Relaxed structures from a DFT study of interstitial H in amorphous InGaZnO4 (cooled at 270 K/ps)

They can include metastable forms and reference structures, such as a clean host or a free molecule. Learned potentials proposed many of the starting structures, and made any amorphous part.

A periodic cell (24 Ga, 1 H, 24 In, 96 O and 24 Zn atoms, charge +1), relaxed in r2SCAN:
169
Lattice="12.9055 0 0 0 12.9055 0 0 0 12.9055" pbc="T T T"
O 6.095 9.635 0.125
In 10.215 7.655 0.322
O 0.534 0.878 0.369
Ga 4.053 2.828 0.401
O 2.926 9.882 0.571
Zn 1.365 11.323 0.726
In 3.673 6.301 0.808
O 10.682 5.633 0.932
In 0.411 6.918 0.85
O 12.598 10.488 0.867
O 5.45 12.427 0.962
O 1.135 4.963 1.13
O 9.28 11.313 1.055
O 8.013 3.95 1.166
O 8.508 8.582 1.314
In 9.532 0.468 1.477
O 10.597 2.365 1.514
O 5.489 2.71 1.635
Zn 9.794 4.182 1.785
O 11.689 7.889 1.92
Ga 1.412 1.233 1.957
O 2.972 2.317 1.978
In 6.525 8.654 2.003
O 4.606 7.821 2.078
O 1.873 7.673 2.231
Ga 3.144 9.018 2.19
O 1.952 12.412 2.231
Ga 6.815 3.69 2.442
O 3.755 5.23 2.602
Zn 12.253 9.672 2.568
Zn 9.081 10.081 2.648
Zn 6.417 11.991 2.625
O 8.009 0.2 2.899
In 1.965 4.156 2.886
O 11.138 0.177 2.97
O 0.549 2.522 2.956
Zn 10.71 6.72 3.158
In 4.65 1.806 3.303
O 7.147 10.268 3.262
O 6.526 5.165 3.522
In 11.531 2.176 3.57
O 9.498 5.179 3.556
O 3.686 10.01 3.597
O 10.683 10.239 3.83
O 4.941 12.731 3.832
In 4.708 6.519 3.924
In 2.928 11.869 3.942
O 6.826 2.549 3.987
O 6.557 7.639 3.991
O 0.669 9.434 3.996
Ga 8.003 6.295 4.158
In 1.285 7.42 4.213
O 9.221 7.758 4.154
Ga 8.083 1.2 4.416
O 9.586 2.281 4.381
Ga 11.039 11.98 4.401
O 1.578 5.357 4.565
O 12.094 7.191 4.63
O 2.399 0.762 4.837
O 4.221 3.101 4.819
O 3.242 7.762 5.104
O 12.788 11.976 5.131
O 11.688 4.175 5.184
In 6.944 9.25 5.292
In 6.075 4.001 5.447
In 9.576 4.018 5.499
In 10.434 8.708 5.557
Ga 0.481 10.287 5.591
O 12.602 1.84 5.664
Ga 3.607 9.497 5.664
Zn 5.528 12.268 5.659
O 10.049 12.751 5.742
Ga 0.883 0.44 5.822
O 7.948 5.345 5.843
O 7.264 0.33 5.867
O 4.776 5.611 5.871
Ga 11.924 5.884 5.872
O 5.243 10.375 5.868
O 2.263 10.769 5.877
Zn 3.326 2.002 6.104
Zn 2.774 5.155 6.089
O 8.721 9.93 6.12
Ga 0.257 3.457 6.492
O 12.04 9.605 6.666
Zn 10.897 1.28 6.816
O 10.479 6.691 6.768
O 2.206 3.395 6.892
O 4.68 0.606 7.046
O 6.56 7.941 6.972
In 8.69 11.813 6.97
O 6.601 2.978 7.133
O 0.262 5.262 7.059
O 9.908 2.872 7.204
O 1.761 0.597 7.481
Zn 8.45 6.34 7.462
In 4.793 6.988 7.526
Ga 6.469 1.212 7.653
O 3.514 8.781 7.749
O 2.994 6.042 7.913
O 12.056 0.358 8.037
Ga 3.389 0.146 8.304
O 12.757 3.062 8.343
O 7.288 12.554 8.311
Zn 11.519 10.086 8.491
Zn 11.174 6.916 8.567
Zn 2.005 7.633 8.604
O 8.665 7.825 8.643
Ga 0.552 1.409 8.662
Zn 2.962 4.218 8.73
O 9.947 11.342 8.679
Ga 6.995 8.517 8.802
O 8.313 4.872 8.885
O 6.077 10.22 8.886
Zn 6.66 3.753 8.983
Ga 0.178 4.983 8.987
O 0.318 6.896 9.04
O 3.18 11.372 8.992
Ga 4.261 9.858 9.066
In 10.053 3.35 9.198
H 9.361 11.16 9.45
O 6.347 1.801 9.462
O 11.275 5.106 9.543
O 5.595 7.439 9.495
O 11.158 8.533 9.534
O 3.262 1.373 9.621
O 4.66 4.008 9.635
O 9.905 1.357 9.794
Ga 6.787 11.682 9.852
O 1.591 4.5 10.045
O 12.362 10.984 10.034
In 11.363 12.794 9.976
O 1.585 9.046 10.227
In 1.459 11.155 10.198
O 0.625 0.591 10.317
Ga 4.735 2.2 10.259
Zn 9.443 8.35 10.404
Zn 12.762 8.105 10.573
Ga 8.349 5.335 10.708
O 7.444 8.869 10.831
O 4.282 9.476 10.94
O 8.31 11.606 10.891
Zn 8.992 0.533 11.245
O 6.838 4.438 11.187
Zn 5.057 5.2 11.209
O 5.611 12.264 11.158
O 9.443 3.838 11.256
O 9.367 6.631 11.444
Ga 5.762 8.282 11.358
Ga 1.696 0.846 11.796
In 11.125 5.087 11.81
Zn 2.675 8.613 11.782
O 12.438 3.481 11.943
O 2.382 11.994 11.944
O 5.217 2.034 12.036
O 12.117 7.039 12.046
In 1.541 4.196 12.086
O 10.11 9.43 12.055
O 10.796 0.115 12.207
O 2.583 2.349 12.151
Zn 7.81 3.159 12.348
O 5.171 6.836 12.26
Ga 6.188 0.552 12.537
O 2.131 6.969 12.462
In 8.156 10.144 12.487
In 4.471 11.044 12.54
O 3.752 4.52 12.601
O 7.922 1.185 12.719
Zn 11.044 11.066 12.831
Zn 11.8 1.899 12.864

A periodic cell (24 Ga, 1 H, 24 In, 96 O and 24 Zn atoms, charge +1), relaxed in HSE06:
169
Lattice="12.9055 0 0 0 12.9055 0 0 0 12.9055" pbc="T T T"
O 6.125 9.637 0.136
In 10.216 7.64 0.318
O 0.531 0.896 0.365
Ga 4.051 2.827 0.41
O 2.944 9.911 0.576
Zn 1.359 11.35 0.726
In 3.719 6.3 0.794
In 0.433 6.924 0.844
O 10.649 5.627 0.907
O 12.6 10.498 0.882
O 9.269 11.322 1.041
O 5.458 12.414 0.95
O 1.12 4.966 1.115
O 8.003 3.929 1.177
O 8.521 8.573 1.321
In 9.519 0.459 1.489
O 10.579 2.34 1.517
O 5.472 2.724 1.658
Zn 9.783 4.18 1.782
Ga 1.402 1.271 1.943
O 11.696 7.864 1.908
O 2.963 2.347 1.999
In 6.543 8.653 1.994
O 4.618 7.835 2.075
O 1.853 7.7 2.241
Ga 3.145 9.009 2.166
O 1.931 12.453 2.228
Ga 6.812 3.69 2.455
O 3.744 5.26 2.595
Zn 12.257 9.648 2.569
Zn 9.077 10.089 2.634
Zn 6.409 11.998 2.626
O 8 0.214 2.901
O 0.525 2.549 2.938
In 1.948 4.186 2.864
O 11.117 0.165 2.983
Zn 10.72 6.721 3.176
In 4.641 1.837 3.321
O 7.14 10.264 3.252
O 6.531 5.163 3.534
O 3.65 10.059 3.548
In 11.527 2.146 3.556
O 9.503 5.171 3.559
O 10.677 10.238 3.83
O 4.918 12.762 3.827
In 4.728 6.515 3.914
In 2.907 11.922 3.918
O 6.834 2.564 4
O 6.574 7.635 3.974
O 0.66 9.417 4.015
Ga 8.015 6.285 4.169
In 1.29 7.416 4.212
O 9.236 7.739 4.184
Ga 8.078 1.208 4.418
O 9.598 2.271 4.391
Ga 11.034 11.97 4.414
O 1.599 5.365 4.551
O 12.111 7.179 4.636
O 2.373 0.775 4.847
O 4.245 3.095 4.855
O 3.264 7.783 5.065
O 12.782 11.979 5.143
O 11.688 4.192 5.212
In 6.945 9.243 5.279
In 6.085 4.007 5.466
In 9.592 4.008 5.493
Ga 3.615 9.542 5.487
In 10.43 8.718 5.562
Ga 0.482 10.291 5.59
O 12.598 1.852 5.658
Zn 5.519 12.279 5.653
Ga 0.865 0.448 5.839
O 7.972 5.33 5.847
O 5.241 10.373 5.808
O 2.27 10.774 5.836
O 10.046 12.738 5.754
O 7.262 0.331 5.863
O 4.791 5.627 5.855
Ga 11.927 5.895 5.891
Zn 3.315 1.994 6.115
Zn 2.795 5.124 6.077
O 8.709 9.935 6.106
Ga 0.251 3.468 6.497
O 12.032 9.612 6.656
Zn 10.892 1.287 6.807
O 10.497 6.713 6.783
O 2.193 3.389 6.887
O 6.514 7.973 6.954
In 8.679 11.807 6.963
O 4.671 0.593 7.061
O 6.585 2.97 7.141
O 0.263 5.271 7.072
O 9.917 2.888 7.21
O 1.762 0.599 7.487
Zn 8.496 6.307 7.48
In 4.761 7.022 7.505
Ga 6.456 1.203 7.657
O 3.474 8.745 7.836
O 3.007 6.018 7.894
O 12.061 0.382 8.03
Ga 3.381 0.132 8.318
O 12.77 3.071 8.344
O 7.27 12.533 8.294
Zn 11.501 10.095 8.488
Zn 11.209 6.917 8.578
Zn 2.005 7.615 8.61
O 8.641 7.828 8.621
Ga 0.557 1.421 8.659
O 9.931 11.354 8.665
Zn 2.972 4.234 8.751
Ga 6.975 8.51 8.773
O 8.33 4.85 8.894
O 6.054 10.207 8.893
Zn 6.666 3.733 8.996
Ga 0.184 4.977 8.995
O 3.164 11.365 9.007
O 0.329 6.891 9.064
Ga 4.24 9.848 9.088
In 10.063 3.347 9.2
H 9.354 11.19 9.44
O 6.342 1.78 9.463
O 11.285 5.095 9.55
O 5.605 7.418 9.482
O 11.151 8.538 9.533
O 3.269 1.351 9.638
O 4.665 3.982 9.651
O 9.918 1.365 9.804
Ga 6.784 11.662 9.843
O 12.37 11.02 9.992
In 11.377 12.816 9.963
O 1.591 4.505 10.062
In 1.452 11.153 10.211
O 0.613 0.627 10.318
Ga 4.739 2.182 10.267
O 1.555 9.07 10.294
Zn 9.426 8.338 10.389
Zn 12.746 8.115 10.585
Ga 8.369 5.316 10.71
O 7.441 8.866 10.825
O 8.308 11.584 10.874
O 4.296 9.461 10.959
Zn 9.004 0.501 11.245
O 6.861 4.417 11.18
Zn 5.079 5.169 11.225
O 5.621 12.245 11.16
O 9.464 3.834 11.258
Ga 5.769 8.25 11.321
O 9.37 6.626 11.433
Ga 1.69 0.849 11.791
In 11.133 5.088 11.811
Zn 2.667 8.646 11.812
O 2.357 11.999 11.938
O 5.201 2.014 12.049
O 12.437 3.489 11.955
In 1.535 4.176 12.092
O 12.13 7.025 12.059
O 10.107 9.413 12.069
O 10.807 0.097 12.18
O 2.574 2.345 12.18
O 5.215 6.818 12.263
Zn 7.836 3.148 12.353
Ga 6.189 0.541 12.528
O 2.17 6.993 12.505
In 8.162 10.128 12.474
In 4.508 11.02 12.545
O 3.753 4.514 12.607
O 7.92 1.171 12.704
Zn 11.043 11.06 12.836
Zn 11.786 1.895 12.855

A periodic cell (24 Ga, 24 In, 96 O and 24 Zn atoms), relaxed in r2SCAN:
168
Lattice="12.9055 0 0 0 12.9055 0 0 0 12.9055" pbc="T T T"
Zn 11.795 1.913 0.025
Zn 11.015 11.115 0.025
O 6.084 9.64 0.114
In 10.229 7.688 0.297
O 0.555 0.896 0.39
Ga 4.073 2.833 0.384
O 2.946 9.903 0.58
Zn 1.385 11.346 0.725
In 3.68 6.311 0.802
In 0.437 6.94 0.841
O 12.618 10.512 0.864
O 5.487 12.44 0.932
O 10.673 5.674 0.967
O 1.175 4.988 1.136
O 8.009 4.052 1.156
O 9.262 11.257 1.161
O 8.487 8.544 1.29
In 9.58 0.458 1.55
O 10.627 2.438 1.628
O 5.513 2.745 1.619
Zn 9.793 4.194 1.805
O 11.712 7.914 1.89
Ga 1.436 1.241 1.972
O 3.009 2.309 1.97
In 6.514 8.636 1.975
O 4.601 7.823 2.089
O 1.895 7.674 2.228
Ga 3.152 9.034 2.194
O 1.96 12.416 2.253
Ga 6.843 3.703 2.44
O 3.773 5.238 2.601
Zn 12.261 9.685 2.554
Zn 6.441 11.995 2.601
Zn 9.064 9.997 2.696
O 8.025 0.204 2.931
In 2.001 4.155 2.893
O 11.198 0.207 3.011
O 0.596 2.54 2.975
Zn 10.725 6.679 3.083
O 7.107 10.25 3.244
In 4.704 1.798 3.272
O 6.523 5.16 3.537
In 11.562 2.228 3.606
O 9.49 5.155 3.584
O 3.676 10.004 3.622
O 10.705 10.226 3.825
O 4.936 12.724 3.817
In 4.704 6.52 3.941
O 6.856 2.544 3.977
O 6.555 7.629 3.986
O 0.687 9.431 3.967
In 2.92 11.863 3.968
Ga 8.007 6.296 4.146
O 9.242 7.746 4.052
In 1.289 7.419 4.2
Ga 11.025 11.972 4.398
Ga 8.114 1.18 4.463
O 9.611 2.27 4.479
O 1.597 5.364 4.569
O 12.099 7.136 4.571
O 4.22 3.075 4.793
O 2.356 0.711 4.906
O 3.234 7.757 5.131
O 11.685 4.148 5.189
O 12.736 11.934 5.206
In 6.873 9.258 5.271
In 6.065 3.992 5.434
In 9.563 4.044 5.535
In 10.421 8.667 5.499
Ga 0.466 10.241 5.58
O 12.612 1.836 5.654
Ga 3.585 9.489 5.713
Zn 5.495 12.289 5.661
O 9.943 12.751 5.661
O 7.936 5.376 5.849
Ga 11.947 5.862 5.847
O 7.227 0.326 5.882
Ga 0.837 0.393 5.904
O 4.771 5.602 5.886
O 5.205 10.397 5.889
O 2.23 10.743 5.903
O 8.693 9.885 5.993
Zn 3.312 1.992 6.081
Zn 2.759 5.171 6.119
Ga 0.264 3.423 6.529
O 12.074 9.431 6.608
Zn 10.822 1.306 6.665
O 10.487 6.651 6.743
O 2.213 3.387 6.898
O 6.52 7.972 6.973
In 8.667 11.726 6.955
O 4.669 0.621 7.057
O 6.624 2.977 7.109
O 0.261 5.236 7.062
O 9.9 2.884 7.242
O 1.705 0.584 7.549
Zn 8.445 6.347 7.468
In 4.796 6.975 7.566
Ga 6.487 1.207 7.651
O 3.529 8.798 7.783
O 12.001 0.39 7.899
O 2.995 6.038 7.941
Ga 3.369 0.193 8.326
O 7.339 12.581 8.33
O 12.742 3.049 8.378
Zn 11.424 9.928 8.386
O 9.893 11.114 8.479
Zn 11.16 6.864 8.561
Zn 2.022 7.665 8.619
O 8.656 7.836 8.626
Ga 0.445 1.362 8.722
Zn 2.975 4.175 8.743
Ga 6.997 8.549 8.795
O 8.351 4.875 8.878
O 6.102 10.255 8.895
Zn 6.7 3.772 8.953
Ga 0.207 4.995 8.998
O 0.346 6.901 9.032
O 3.17 11.414 9.011
Ga 4.275 9.927 9.075
In 10.126 3.318 9.232
O 6.387 1.84 9.448
O 5.635 7.434 9.515
In 11.006 12.502 9.541
O 3.291 1.482 9.579
O 4.701 4.053 9.62
O 11.309 5.098 9.564
O 11.153 8.452 9.554
O 10.016 1.339 9.92
O 12.312 10.954 9.873
Ga 6.89 11.697 9.878
O 1.606 4.492 10.057
Ga 4.782 2.239 10.245
O 1.564 9.1 10.247
In 1.386 11.221 10.172
O 0.663 0.507 10.317
Zn 9.428 8.423 10.394
Zn 12.774 8.11 10.566
Ga 8.379 5.349 10.694
O 7.462 8.924 10.831
O 4.293 9.49 10.932
O 8.275 11.735 11.082
O 5.599 12.287 11.107
O 6.861 4.474 11.185
Zn 5.082 5.239 11.199
O 9.465 3.844 11.253
Zn 9.123 0.58 11.421
O 9.389 6.653 11.428
Ga 5.783 8.314 11.37
Ga 1.688 0.851 11.802
In 11.13 5.101 11.836
Zn 2.671 8.668 11.784
O 2.385 11.997 11.946
O 5.23 2.042 12.022
O 12.438 3.494 11.996
O 12.137 7.032 12.044
In 1.547 4.19 12.099
O 10.127 9.476 12.068
O 2.588 2.352 12.151
O 5.196 6.86 12.274
Zn 7.788 3.196 12.363
Ga 6.228 0.55 12.482
O 2.153 7.006 12.453
In 8.165 10.174 12.53
In 4.474 11.077 12.511
O 10.707 0.213 12.595
O 3.767 4.531 12.588
O 7.903 1.267 12.764

A periodic cell (24 Ga, 24 In, 96 O and 24 Zn atoms), relaxed in HSE06:
168
Lattice="12.9055 0 0 0 12.9055 0 0 0 12.9055" pbc="T T T"
Zn 11.785 1.915 0.033
Zn 11.005 11.101 0.048
O 6.102 9.636 0.122
In 10.222 7.668 0.302
O 0.555 0.912 0.377
Ga 4.074 2.835 0.393
O 2.958 9.933 0.59
Zn 1.374 11.373 0.726
In 3.715 6.312 0.788
In 0.452 6.944 0.835
O 10.646 5.666 0.947
O 12.616 10.52 0.886
O 5.497 12.426 0.919
O 1.163 4.993 1.117
O 8 4.025 1.167
O 9.239 11.255 1.151
O 8.492 8.527 1.306
In 9.579 0.448 1.553
O 10.616 2.431 1.645
O 5.498 2.75 1.644
Zn 9.781 4.197 1.807
O 11.715 7.887 1.883
Ga 1.429 1.278 1.952
O 3.002 2.337 1.989
In 6.524 8.635 1.969
O 4.606 7.838 2.09
O 1.874 7.697 2.236
Ga 3.147 9.027 2.176
O 1.943 12.457 2.245
Ga 6.839 3.699 2.454
O 3.762 5.264 2.59
Zn 12.264 9.656 2.561
Zn 6.439 12.002 2.598
Zn 9.054 10.003 2.685
O 8.021 0.223 2.922
O 0.575 2.57 2.946
In 1.983 4.183 2.868
O 11.18 0.2 3.021
Zn 10.729 6.68 3.107
O 7.095 10.245 3.238
In 4.693 1.824 3.292
In 11.561 2.208 3.594
O 6.525 5.153 3.552
O 9.488 5.15 3.588
O 3.629 10.053 3.583
O 10.694 10.226 3.825
O 4.912 12.75 3.813
In 4.72 6.512 3.93
In 2.892 11.918 3.947
O 6.864 2.555 3.991
O 6.566 7.622 3.973
O 0.677 9.41 3.988
O 9.252 7.728 4.091
Ga 8.014 6.285 4.16
In 1.29 7.408 4.198
Ga 11.022 11.964 4.406
Ga 8.111 1.185 4.459
O 9.624 2.257 4.501
O 1.617 5.365 4.554
O 12.114 7.123 4.579
O 4.244 3.058 4.836
O 2.314 0.718 4.918
O 3.252 7.772 5.087
O 11.673 4.17 5.218
O 12.732 11.934 5.211
In 6.878 9.242 5.264
In 6.07 3.994 5.452
In 9.571 4.033 5.534
In 10.413 8.684 5.507
Ga 3.588 9.53 5.531
O 12.613 1.863 5.63
Ga 0.466 10.244 5.581
Zn 5.489 12.291 5.653
O 9.946 12.743 5.667
O 5.205 10.385 5.832
O 7.228 0.32 5.871
Ga 0.801 0.402 5.935
O 7.957 5.362 5.856
O 4.784 5.616 5.872
Ga 11.937 5.878 5.87
O 2.235 10.742 5.872
O 8.679 9.89 5.987
Zn 3.283 1.978 6.094
Zn 2.781 5.144 6.104
Ga 0.259 3.443 6.526
Zn 10.821 1.327 6.632
O 12.063 9.441 6.598
O 10.498 6.681 6.765
O 2.197 3.391 6.892
In 8.656 11.726 6.939
O 6.489 7.99 6.964
O 4.67 0.6 7.07
O 6.618 2.965 7.112
O 0.258 5.253 7.073
O 9.907 2.894 7.253
O 1.738 0.609 7.545
Zn 8.482 6.325 7.487
In 4.768 7.013 7.547
Ga 6.475 1.195 7.65
O 12.058 0.427 7.839
O 3.007 6.02 7.919
O 3.493 8.764 7.861
Ga 3.379 0.175 8.343
O 7.32 12.557 8.312
O 12.759 3.061 8.375
Zn 11.414 9.928 8.386
O 9.909 11.153 8.438
Zn 11.193 6.864 8.579
Zn 2.019 7.651 8.62
O 8.635 7.841 8.619
Ga 0.485 1.388 8.715
Zn 2.989 4.204 8.761
Ga 6.978 8.54 8.781
O 8.361 4.859 8.889
O 6.082 10.24 8.908
Zn 6.707 3.752 8.958
Ga 0.214 4.99 9.004
O 3.157 11.403 9.024
O 0.358 6.896 9.06
Ga 4.255 9.909 9.095
In 10.137 3.313 9.237
O 6.386 1.822 9.446
O 5.632 7.424 9.507
In 11.042 12.534 9.452
O 3.306 1.454 9.603
O 4.71 4.032 9.632
O 11.318 5.085 9.57
O 11.148 8.459 9.559
O 12.327 10.999 9.814
O 10.055 1.332 9.924
Ga 6.88 11.684 9.87
O 1.607 4.491 10.071
In 1.383 11.227 10.182
O 0.672 0.529 10.304
Ga 4.791 2.226 10.253
O 1.528 9.131 10.314
Zn 9.416 8.399 10.392
Zn 12.761 8.116 10.583
Ga 8.395 5.328 10.698
O 7.458 8.911 10.835
O 4.3 9.481 10.954
O 8.263 11.709 11.07
O 5.599 12.274 11.109
O 6.881 4.456 11.186
Zn 5.104 5.215 11.213
O 9.485 3.836 11.25
Ga 5.783 8.294 11.35
Zn 9.145 0.531 11.411
O 9.393 6.639 11.426
Ga 1.691 0.853 11.792
In 11.136 5.099 11.84
Zn 2.658 8.703 11.814
O 2.368 12.001 11.943
O 5.217 2.028 12.034
O 12.437 3.502 12.008
In 1.542 4.171 12.103
O 12.145 7.016 12.057
O 10.12 9.453 12.089
O 2.58 2.35 12.181
O 5.228 6.846 12.279
Zn 7.809 3.182 12.368
Ga 6.228 0.54 12.473
O 2.182 7.032 12.492
In 8.165 10.157 12.52
In 4.501 11.061 12.516
O 10.696 0.21 12.626
O 3.769 4.528 12.595
O 7.901 1.251 12.727

A periodic cell (24 Ga, 1 H, 24 In, 96 O and 24 Zn atoms, charge +1), relaxed in r2SCAN:
169
Lattice="12.9055 0 0 0 12.9055 0 0 0 12.9055" pbc="T T T"
Zn 11.018 11.121 0.036
O 6.071 9.608 0.135
O 0.44 0.884 0.436
Ga 4.025 2.778 0.377
In 10.21 7.656 0.352
O 2.938 9.897 0.58
In 3.651 6.267 0.807
Zn 1.364 11.287 0.753
In 0.416 6.897 0.87
O 12.594 10.467 0.882
O 5.503 12.432 0.913
O 10.645 5.639 0.95
O 8.007 3.979 1.125
O 1.162 4.944 1.111
O 9.241 11.247 1.133
O 8.471 8.532 1.311
In 9.499 0.458 1.457
O 10.57 2.43 1.58
O 5.481 2.72 1.595
Zn 9.761 4.203 1.819
Ga 1.401 1.233 1.973
O 2.979 2.292 1.981
O 11.693 7.861 1.951
In 6.495 8.642 2.016
O 4.576 7.819 2.092
O 1.871 7.656 2.245
Ga 3.123 9.022 2.204
O 1.953 12.418 2.228
Ga 6.809 3.701 2.395
O 3.755 5.203 2.591
Zn 12.255 9.644 2.576
Zn 6.405 11.997 2.613
Zn 9.053 10.005 2.684
O 7.971 0.247 2.884
O 11.122 0.165 2.925
O 0.549 2.55 2.936
In 1.972 4.14 2.891
Zn 10.709 6.711 3.192
In 4.698 1.798 3.276
O 7.111 10.263 3.267
In 11.527 2.15 3.519
O 6.505 5.184 3.457
O 9.484 5.183 3.578
O 3.628 10.06 3.602
O 10.681 10.194 3.815
O 4.868 12.72 3.828
In 4.686 6.506 3.914
O 6.839 2.562 3.958
O 6.52 7.645 4.021
O 0.7 9.426 3.974
In 2.807 11.913 4.015
Ga 7.969 6.303 4.123
O 9.189 7.772 4.12
In 1.267 7.404 4.226
Ga 11.019 11.948 4.334
Ga 8.099 1.178 4.443
O 9.621 2.272 4.509
O 1.581 5.346 4.572
O 12.082 7.199 4.667
O 4.178 3.071 4.799
O 2.186 0.694 5.004
O 3.24 7.754 5.094
O 12.75 11.94 5.099
O 11.649 4.271 5.312
In 6.955 9.243 5.308
In 6.049 3.982 5.415
In 9.541 4.093 5.53
In 10.416 8.712 5.548
O 12.507 1.904 5.561
Ga 3.6 9.507 5.55
Ga 0.466 10.258 5.577
Zn 5.511 12.238 5.634
O 9.901 12.723 5.581
O 7.866 5.346 5.794
O 7.212 0.337 5.871
O 4.782 5.611 5.86
O 5.24 10.329 5.884
O 2.245 10.724 5.923
Zn 3.178 2.004 6.031
Ga 11.893 5.973 5.987
Ga 0.644 0.438 6.069
Zn 2.774 5.132 6.087
O 8.715 9.907 6.124
Zn 10.699 1.418 6.46
Ga 0.147 3.485 6.499
O 12.062 9.523 6.642
O 10.352 6.704 6.734
O 2.091 3.392 6.896
O 4.649 0.58 7.01
O 6.705 7.873 7.043
In 8.743 11.768 7.048
O 6.569 2.972 7.105
O 9.787 2.891 7.236
O 0.248 5.349 7.156
H 11.541 12.231 7.219
O 12.005 0.152 7.44
Zn 8.226 6.421 7.404
In 4.866 7.001 7.533
Ga 6.444 1.191 7.605
O 1.651 0.711 7.651
O 3.583 8.739 7.846
O 3.063 6.038 7.873
Ga 3.333 0.155 8.224
O 12.598 2.962 8.301
O 7.322 12.581 8.328
Zn 11.453 9.969 8.501
O 10.188 11.413 8.469
Zn 10.65 6.801 8.652
O 8.785 7.835 8.722
Zn 3.052 4.368 8.767
O 8.262 4.971 8.829
Zn 2.172 7.596 8.783
Zn 6.706 3.74 8.941
Ga 7.086 8.504 8.937
O 6.17 10.201 8.907
Ga 1.23 2.051 9.038
Ga 0.175 4.931 9.006
O 3.266 11.41 8.999
Ga 4.348 9.885 9.069
In 10.226 3.286 9.195
O 6.288 1.803 9.414
O 3.194 1.528 9.469
O 11.282 5.138 9.529
O 5.671 7.392 9.534
O 11.341 8.353 9.489
In 11.527 12.821 9.535
O 0.888 6.499 9.635
O 4.697 4.053 9.66
O 10.121 1.325 9.857
O 1.54 3.83 9.866
O 12.479 11.049 9.85
Ga 6.844 11.701 9.866
Ga 4.712 2.236 10.23
O 1.613 9.024 10.245
In 1.538 11.1 10.154
O 0.551 0.812 10.279
Zn 9.587 8.455 10.468
Zn 12.867 7.92 10.583
Ga 8.365 5.347 10.652
O 7.473 8.833 10.887
O 4.307 9.475 10.944
O 8.224 11.658 11.058
O 5.549 12.273 11.09
O 9.474 3.835 11.169
O 6.882 4.428 11.182
Zn 5.122 5.2 11.245
Zn 9.167 0.436 11.266
O 9.412 6.629 11.404
Ga 5.774 8.279 11.418
In 11.095 5.113 11.837
Zn 2.698 8.624 11.812
Ga 1.526 0.793 11.854
O 12.418 3.51 11.935
O 2.297 11.985 11.93
O 5.162 1.998 11.996
In 1.532 4.117 12.075
O 12.091 7.039 12.109
O 10.133 9.45 12.085
O 2.526 2.256 12.169
Zn 7.865 3.148 12.313
O 5.174 6.819 12.302
Ga 6.223 0.542 12.443
O 10.698 0.191 12.529
O 3.703 4.48 12.549
O 2.135 6.983 12.481
In 8.15 10.141 12.536
In 4.49 11.055 12.534
O 7.93 1.21 12.635
Zn 11.731 1.935 12.896
